Relaxed surfaces of HfNb3C4 (Pm-3m)

Miller indices refer to the conventional cell with roughly a = 4.5 Å. A slab's termination, or an adsorbate's site, needn't be the most stable one. Unless it was free, the lattice is the bulk crystal's, which may come from another functional.

A (100) slab (8 C, 2 Hf and 6 Nb atoms), relaxed in r2SCAN with the first 8 atoms held:
16
Lattice="4.5175 0 0 0 4.5175 0 0 0 21.7763" pbc="T T F"
C 2.259 0 6.243
C 0 2.259 6.243
Hf 0 0 6.303
Nb 2.259 2.259 6.416
C 0 0 8.509
Nb 2.259 0 8.509
Nb 0 2.259 8.509
C 2.259 2.259 8.509
Hf 0 0 10.72
Nb 2.259 2.259 10.695
C 2.259 0 10.82
C 0 2.259 10.82
Nb 2.259 0 12.876
Nb 0 2.259 12.876
C 2.259 2.259 13.026
C 0 0 13.058

A (100) slab (8 C, 2 Hf and 6 Nb atoms), relaxed in r2SCAN with the first 8 atoms held:
16
Lattice="4.5175 0 0 0 4.5175 0 0 0 21.7763" pbc="T T F"
C 0 0 6.202
C 2.259 2.259 6.254
Nb 2.259 0 6.404
Nb 0 2.259 6.404
Hf 0 0 8.509
C 2.259 0 8.509
C 0 2.259 8.509
Nb 2.259 2.259 8.509
Nb 2.259 0 10.701
Nb 0 2.259 10.701
C 0 0 10.786
C 2.259 2.259 10.808
Nb 2.259 2.259 12.86
Hf 0 0 12.965
C 2.259 0 13.025
C 0 2.259 13.025

A (100) slab with O added as an adsorbate (16 C, 4 Hf, 12 Nb and 1 O atoms), relaxed in r2SCAN with the first 16 atoms held:
33
Lattice="4.5175 4.5175 0 -4.5175 4.5175 0 0 0 21.7763" pbc="T T F"
C 0 0 6.202
C 0 4.518 6.202
C -2.259 2.259 6.254
C 2.259 2.259 6.254
Nb 0 2.259 6.404
Nb -2.259 4.518 6.404
Nb 2.259 4.518 6.404
Nb 0 6.776 6.404
Hf 0 0 8.509
Nb -2.259 2.259 8.509
C 0 2.259 8.509
Nb 2.259 2.259 8.509
C -2.259 4.518 8.509
Hf 0 4.518 8.509
C 2.259 4.518 8.509
C 0 6.776 8.509
Nb 0.067 2.259 10.738
Nb 2.259 4.451 10.738
Nb -2.259 4.584 10.738
Nb -0.067 6.776 10.738
C 0 0 10.795
C -2.259 2.259 10.798
C 2.259 2.259 10.793
C 0 4.518 10.795
Nb -2.259 2.259 12.84
Hf 0 0 12.988
C -0.031 2.259 13.003
C -2.259 4.486 13.003
Hf 0 4.518 12.988
C 2.259 4.549 13.003
C 0.031 6.776 13.003
Nb 2.259 2.259 13.452
O 2.259 2.259 15.168

A (100) slab with O added as an adsorbate (16 C, 4 Hf, 12 Nb and 1 O atoms), relaxed in r2SCAN with the first 16 atoms held:
33
Lattice="4.5175 4.5175 0 -4.5175 4.5175 0 0 0 21.7763" pbc="T T F"
C 0 2.259 6.243
C -2.259 4.518 6.243
C 2.259 4.518 6.243
C 0 6.776 6.243
Hf 0 0 6.303
Hf 0 4.518 6.303
Nb -2.259 2.259 6.416
Nb 2.259 2.259 6.416
C 0 0 8.509
C -2.259 2.259 8.509
Nb 0 2.259 8.509
C 2.259 2.259 8.509
Nb -2.259 4.518 8.509
C 0 4.518 8.509
Nb 2.259 4.518 8.509
Nb 0 6.776 8.509
Hf 0 0.026 10.741
Nb -2.194 2.259 10.709
Nb 2.194 2.259 10.709
Hf 0 4.492 10.741
C 0 2.259 10.76
C -2.259 4.518 10.826
C 2.259 4.518 10.826
C 0 6.776 10.814
Nb -2.259 4.518 12.903
Nb 2.259 4.518 12.903
Nb 0 6.776 12.875
C -2.242 6.776 13.029
C 2.242 6.776 13.029
C 0 4.558 13.064
C 0 8.994 13.064
Nb 0 2.259 13.474
O 0 2.259 15.181

A (100) slab (16 C, 4 Hf and 12 Nb atoms), relaxed in r2SCAN with the first 16 atoms held:
32
Lattice="4.5175 4.5175 0 -4.5175 4.5175 0 0 0 21.7763" pbc="T T F"
C 0 2.259 6.243
C -2.259 4.518 6.243
C 2.259 4.518 6.243
C 0 6.776 6.243
Hf 0 0 6.303
Hf 0 4.518 6.303
Nb -2.259 2.259 6.416
Nb 2.259 2.259 6.416
C 0 0 8.509
C -2.259 2.259 8.509
Nb 0 2.259 8.509
C 2.259 2.259 8.509
Nb -2.259 4.518 8.509
C 0 4.518 8.509
Nb 2.259 4.518 8.509
Nb 0 6.776 8.509
Hf 0 0 10.721
Nb -2.259 2.259 10.693
Nb 2.259 2.259 10.693
Hf 0 4.517 10.721
C 0 2.259 10.82
C -2.259 4.518 10.82
C 2.259 4.518 10.82
C 0 6.776 10.82
Nb 0 2.259 12.877
Nb -2.259 4.518 12.877
Nb 2.259 4.518 12.877
Nb 0 6.776 12.878
C -2.259 2.259 13.029
C 2.259 2.259 13.029
C 0 0 13.056
C 0 4.517 13.056

A (100) slab (16 C, 4 Hf and 12 Nb atoms), relaxed in HSE06+D4 with the first 16 atoms held:
32
Lattice="4.5175 4.5175 0 -4.5175 4.5175 0 0 0 21.7763" pbc="T T F"
C 0 2.259 6.243
C -2.259 4.518 6.243
C 2.259 4.518 6.243
C 0 6.776 6.243
Hf 0 0 6.303
Hf 0 4.518 6.303
Nb -2.259 2.259 6.416
Nb 2.259 2.259 6.416
C 0 0 8.509
C -2.259 2.259 8.509
Nb 0 2.259 8.509
C 2.259 2.259 8.509
Nb -2.259 4.518 8.509
C 0 4.518 8.509
Nb 2.259 4.518 8.509
Nb 0 6.776 8.509
Hf 0 0 10.692
Nb -2.259 2.259 10.655
Nb 2.259 2.259 10.655
Hf 0 4.518 10.692
C 0 2.259 10.778
C -2.259 4.518 10.778
C 2.259 4.518 10.778
C 0 6.776 10.778
Nb 0 2.259 12.816
Nb -2.259 4.518 12.816
Nb 2.259 4.518 12.816
Nb 0 6.776 12.816
C 0 0 13.004
C -2.259 2.259 12.975
C 2.259 2.259 12.975
C 0 4.518 13.004

A (100) slab with O added as an adsorbate (16 C, 4 Hf, 12 Nb and 1 O atoms), relaxed in HSE06+D4 with the first 16 atoms held:
33
Lattice="4.5175 4.5175 0 -4.5175 4.5175 0 0 0 21.7763" pbc="T T F"
C 0 2.259 6.243
C -2.259 4.518 6.243
C 2.259 4.518 6.243
C 0 6.776 6.243
Hf 0 0 6.303
Hf 0 4.518 6.303
Nb -2.259 2.259 6.416
Nb 2.259 2.259 6.416
C 0 0 8.509
C -2.259 2.259 8.509
Nb 0 2.259 8.509
C 2.259 2.259 8.509
Nb -2.259 4.518 8.509
C 0 4.518 8.509
Nb 2.259 4.518 8.509
Nb 0 6.776 8.509
Hf 0 0.023 10.719
Nb -2.18 2.259 10.691
C 0 2.259 10.741
Nb 2.18 2.259 10.691
Hf 0 4.495 10.719
C -2.259 4.518 10.787
C 2.259 4.518 10.787
C 0 6.776 10.774
Nb -2.259 4.518 12.847
Nb 2.259 4.518 12.847
Nb 0 6.776 12.819
C 0 4.564 13.022
C -2.237 6.776 12.973
C 2.237 6.776 12.973
C 0 8.988 13.022
Nb 0 2.259 13.402
O 0 2.259 15.095
